Relaxed crystal structures

HgCrO4 (P21/c), relaxed in r2SCAN+rVV10:
{"group": "P2_1/c", "cell": {"a": 5.487, "b": 8.365, "c": 8.75, "beta": 124.7}, "sites": [["Hg", "4e", 0.0871, 0.0375, 0.3342], ["Cr", "4e", 0.3979, 0.6893, 0.6654], ["O", "4e", 0.2084, 0.6384, 0.1053], ["O", "4e", 0.2367, 0.5645, 0.496], ["O", "4e", 0.2651, 0.2207, 0.7742], ["O", "4e", 0.4141, 0.6161, 0.8489]]}

HgV2O6 (C2/m), relaxed in r2SCAN+rVV10:
{"group": "C2/m", "cell": {"a": 9.481, "b": 3.594, "c": 6.679, "beta": 108.01}, "sites": [["Hg", "2a", 0, 0, 0], ["V", "4i", 0.1827, 0, 0.6377], ["O", "4i", 0.0176, 0, 0.6964], ["O", "4i", 0.3087, 0, 0.8674], ["O", "4i", 0.308, 0, 0.4382]]}

HgCl2 (Pnma), relaxed in r2SCAN+rVV10:
{"group": "Pnma", "cell": {"a": 12.643, "b": 5.863, "c": 4.269}, "sites": [["Hg", "4c", 0.1249, 0.25, 0.0463], ["Cl", "4c", 0.2676, 0.25, 0.3831], ["Cl", "4c", 0.9833, 0.25, 0.7059]]}

HgSi2O4Cl2 (R-3m), relaxed in r2SCAN+rVV10:
{"group": "R-3m", "cell": {"a": 5.271, "c": 48.528}, "sites": [["Hg", "6c", 0, 0, 0.1384], ["Cl", "6c", 0, 0, 0.0918], ["Cl", "6c", 0, 0, 0.187], ["Si", "6c", 0, 0, 0.3665], ["Si", "6c", 0, 0, 0.3001], ["O", "6c", 0, 0, 0.3333], ["O", "18h", 0.5, 0.5, 0.0442]]}

SiO2 (R-3m), relaxed in r2SCAN+rVV10:
{"group": "R-3m", "cell": {"a": 5.261, "c": 21.693}, "sites": [["Si", "6c", 0, 0, 0.4075], ["Si", "6c", 0, 0, 0.2589], ["O", "6c", 0, 0, 0.3332], ["O", "18h", 0.4999, 0.5001, 0.099]]}

HgSi2O4Cl2 (P21/m), relaxed in r2SCAN+rVV10:
{"group": "P2_1/m", "cell": {"a": 9.143, "b": 5.315, "c": 13.751, "beta": 97.87}, "sites": [["Hg", "2e", 0.125, 0.25, 0.4977], ["Hg", "2e", 0.6202, 0.25, 0.491], ["Cl", "2e", 0.3244, 0.25, 0.6216], ["Cl", "2e", 0.8213, 0.25, 0.6137], ["Cl", "2e", 0.9254, 0.25, 0.3746], ["Cl", "2e", 0.4169, 0.25, 0.371], ["Si", "2e", 0.6068, 0.25, 0.1182], ["Si", "2e", 0.9418, 0.25, 0.1185], ["Si", "2e", 0.5582, 0.25, 0.8817], ["Si", "2e", 0.8927, 0.25, 0.8817], ["O", "2e", 0.5812, 0.25, 0], ["O", "2e", 0.9182, 0.25, 0.0001], ["O", "2e", 0.7819, 0.25, 0.1562], ["O", "2e", 0.7175, 0.25, 0.8435], ["O", "4f", 0.0326, -0.0001, 0.1572], ["O", "4f", 0.5325, -0.0001, 0.1571]]}

Hg7Si16O32Cl14 (P-1), relaxed in r2SCAN+rVV10:
{"group": "P-1", "cell": {"a": 10.48, "b": 10.45, "c": 13.5, "alpha": 90.83, "beta": 88.83, "gamma": 120.26}, "sites": [["Hg", "1b", 0, 0, 0.5], ["Hg", "2i", 0.1428, 0.4285, 0.4912], ["Hg", "2i", 0.2831, 0.8574, 0.5021], ["Hg", "2i", 0.4293, 0.2856, 0.4977], ["Cl", "2i", 0.144, 0.1874, 0.614], ["Cl", "2i", 0.283, 0.6099, 0.612], ["Cl", "2i", 0.4315, 0.0446, 0.6157], ["Cl", "2i", 0.5714, 0.4683, 0.6161], ["Cl", "2i", 0.7146, 0.8998, 0.6181], ["Cl", "2i", 0.8651, 0.3254, 0.6145], ["Cl", "2i", 1.0015, 0.7576, 0.6248], ["Si", "2i", 0.1617, 0.0643, 0.1192], ["Si", "2i", 0.1648, 0.566, 0.1191], ["Si", "2i", 0.6636, 0.1023, 0.12], ["Si", "2i", 0.6643, 0.6012, 0.1192], ["Si", "2i", 0.3306, 0.399, 0.1193], ["Si", "2i", 0.3307, 0.9007, 0.1186], ["Si", "2i", 0.8331, 0.4376, 0.1199], ["Si", "2i", 0.8298, 0.9355, 0.1198], ["O", "2i", 0.1642, 0.0635, -0.0003], ["O", "2i", 0.1635, 0.5625, -0.0004], ["O", "2i", 0.6657, 0.0988, 0.0007], ["O", "2i", 0.6672, 0.6001, -0.0001], ["O", "2i", -0.005, 0.0002, 0.1601], ["O", "2i", 0.4954, 0.0045, 0.1592], ["O", "2i", -0.0017, 0.5025, 0.1604], ["O", "2i", 0.4971, 0.4972, 0.1583], ["O", "2i", 0.2243, -0.0386, 0.1579], ["O", "2i", 0.7639, 0.0372, 0.1595], ["O", "2i", 0.2294, 0.4656, 0.1592], ["O", "2i", 0.7683, 0.5406, 0.1588], ["O", "2i", 0.2635, 0.232, 0.1583], ["O", "2i", 0.7293, 0.2702, 0.1587], ["O", "2i", 0.2687, 0.7341, 0.1568], ["O", "2i", 0.7246, 0.7681, 0.1582]]}

SiO2 (P21/c), relaxed in r2SCAN+rVV10:
{"group": "P2_1/c", "cell": {"a": 7.22, "b": 5.232, "c": 9.089, "beta": 102.59}, "sites": [["Si", "4e", 0.2284, 0.0298, 0.2055], ["Si", "4e", 0.2289, 0.5298, 0.3737], ["O", "4e", 0.0002, 0.5286, 0.3362], ["O", "4e", 0.3027, 0.204, 0.7861], ["O", "4e", 0.303, 0.7038, 0.8187], ["O", "4e", 0.3065, 0.0007, 0.0531]]}

HgSi2O4Cl2 (P-1), relaxed in r2SCAN+rVV10:
{"group": "P-1", "cell": {"a": 9.215, "b": 10.571, "c": 13.912, "alpha": 85.11, "beta": 79.93, "gamma": 90.9}, "sites": [["Hg", "1b", 0, 0, 0.5], ["Hg", "1h", 0.5, 0.5, 0.5], ["Hg", "2i", 0.1276, 0.3741, 0.4949], ["Hg", "2i", 0.244, 0.7452, 0.5192], ["Hg", "2i", 0.3826, 0.1299, 0.4831], ["Cl", "2i", 0.1607, 0.9628, 0.617], ["Cl", "2i", 0.2742, 0.3258, 0.616], ["Cl", "2i", 0.3988, 0.6958, 0.6372], ["Cl", "2i", 0.5279, 0.0915, 0.609], ["Cl", "2i", 0.6502, 0.446, 0.6176], ["Cl", "2i", 0.781, 0.8325, 0.6303], ["Cl", "2i", 0.8983, 0.2071, 0.608], ["Cl", "2i", 0.0195, 0.5719, 0.6254], ["Si", "2i", 0.5525, 0.1124, 0.1184], ["Si", "2i", 0.8848, 0.1103, 0.1188], ["Si", "2i", 0.5522, 0.6128, 0.1181], ["Si", "2i", 0.8844, 0.6108, 0.1178], ["Si", "2i", 0.0524, 0.3614, 0.1184], ["Si", "2i", 0.3848, 0.3604, 0.118], ["Si", "2i", 0.0526, 0.8615, 0.1174], ["Si", "2i", 0.3848, 0.8607, 0.1178], ["O", "2i", 0.584, 0.1268, 0.0003], ["O", "2i", 0.9157, 0.1253, 0.0007], ["O", "2i", 0.5846, 0.628, 0], ["O", "2i", 0.9148, 0.6258, -0.0003], ["O", "2i", 0.7082, 0.1063, 0.1574], ["O", "2i", 0.708, 0.6074, 0.1568], ["O", "2i", 0.2084, 0.3575, 0.1569], ["O", "2i", 0.2085, 0.8574, 0.1558], ["O", "2i", 0.9584, -0.019, 0.1554], ["O", "2i", 0.9588, 0.2311, 0.1582], ["O", "2i", 0.957, 0.4812, 0.1548], ["O", "2i", 0.9594, 0.731, 0.157], ["O", "2i", 0.4576, -0.0176, 0.1565], ["O", "2i", 0.4591, 0.2324, 0.1569], ["O", "2i", 0.4587, 0.4821, 0.1557], ["O", "2i", 0.4582, 0.7324, 0.1569]]}

HgTi2N2Cl4 (P21/c), relaxed in r2SCAN+rVV10:
{"group": "P2_1/c", "cell": {"a": 14.433, "b": 3.932, "c": 6.541, "beta": 96.62}, "sites": [["Hg", "2d", 0.5, 0.5, 0], ["Ti", "4e", 0.0536, 0.7501, 0.6387], ["N", "4e", 0.9741, 0.75, 0.8684], ["Cl", "4e", 0.1811, 0.7492, 0.9209], ["Cl", "4e", 0.6116, 0.5084, 0.7602]]}

HgTi2N2Cl4 (P21/c), relaxed in r2SCAN+rVV10:
{"group": "P2_1/c", "cell": {"a": 28.191, "b": 3.935, "c": 6.539, "beta": 91.18}, "sites": [["Hg", "4e", 0.3923, 0.4998, 0.9066], ["Ti", "4e", 0.1652, 0.7499, 0.1397], ["Ti", "4e", 0.1108, 0.25, 0.3848], ["N", "4e", 0.1248, 0.75, 0.386], ["N", "4e", 0.1512, 0.25, 0.1383], ["Cl", "4e", 0.2301, 0.7509, 0.3953], ["Cl", "4e", 0.0459, 0.25, 0.129], ["Cl", "4e", 0.3357, 0.4941, 0.1708], ["Cl", "4e", 0.4488, 0.5024, 0.6418]]}

HgTi2N2Cl4 (P21/c), relaxed in r2SCAN:
{"group": "P2_1/c", "cell": {"a": 29.516, "b": 3.951, "c": 6.564, "beta": 90.43}, "sites": [["Hg", "4e", 0.3913, 0.4996, 0.8975], ["Ti", "4e", 0.1633, 0.7499, 0.1308], ["Ti", "4e", 0.1115, 0.25, 0.379], ["N", "4e", 0.125, 0.75, 0.3794], ["N", "4e", 0.1498, 0.25, 0.1303], ["Cl", "4e", 0.2254, 0.7504, 0.3827], ["Cl", "4e", 0.0494, 0.25, 0.1269], ["Cl", "4e", 0.3364, 0.498, 0.1576], ["Cl", "4e", 0.4461, 0.5008, 0.6372]]}

HgTi2N2Cl4 (P21/c), relaxed in r2SCAN+rVV10:
{"group": "P2_1/c", "cell": {"a": 42.03, "b": 3.936, "c": 6.539, "beta": 90.68}, "sites": [["Hg", "2d", 0.5, 0.5, 0], ["Hg", "4e", 0.3556, 0.4997, 0.1556], ["Ti", "4e", 0.0183, 0.75, 0.8763], ["Ti", "4e", 0.1668, 0.25, 0.6379], ["Ti", "4e", 0.2033, 0.7499, 0.8906], ["N", "4e", 0.0088, 0.25, 0.8757], ["N", "4e", 0.1762, 0.75, 0.6386], ["N", "4e", 0.1939, 0.25, 0.8899], ["Cl", "4e", 0.0617, 0.75, 0.6298], ["Cl", "4e", 0.1233, 0.25, 0.8845], ["Cl", "4e", 0.2468, 0.7509, 0.6441], ["Cl", "4e", 0.3176, 0.4941, 0.8834], ["Cl", "4e", 0.3935, 0.5022, 0.4282], ["Cl", "4e", 0.4621, 0.4998, 0.7267]]}

HgTi2N2Cl4 (Pc), relaxed in r2SCAN+rVV10:
{"group": "Pc", "cell": {"a": 28.176, "b": 3.935, "c": 6.54, "beta": 90.89}, "sites": [["Hg", "2a", 0.3923, 0.2497, 0.8886], ["Hg", "2a", 0.6072, 0.2503, 0.5857], ["Ti", "2a", 0.1651, 0.4999, 0.1256], ["Ti", "2a", 0.1106, 0, 0.3719], ["Ti", "2a", 0.8344, 0.0001, 0.8535], ["Ti", "2a", 0.8889, 0.5, 0.6071], ["N", "2a", 0.1246, 0.5, 0.3728], ["N", "2a", 0.151, 0, 0.1246], ["N", "2a", 0.8749, 0, 0.6061], ["N", "2a", 0.8485, 0.5, 0.8544], ["Cl", "2a", 0.2299, 0.5008, 0.3798], ["Cl", "2a", 0.0457, 0, 0.1175], ["Cl", "2a", 0.7696, 0.0008, 0.599], ["Cl", "2a", 0.9538, 0.5, 0.8614], ["Cl", "2a", 0.3355, 0.244, 0.1531], ["Cl", "2a", 0.449, 0.2523, 0.624], ["Cl", "2a", 0.5506, 0.2476, 0.3129], ["Cl", "2a", 0.6639, 0.256, 0.8582]]}
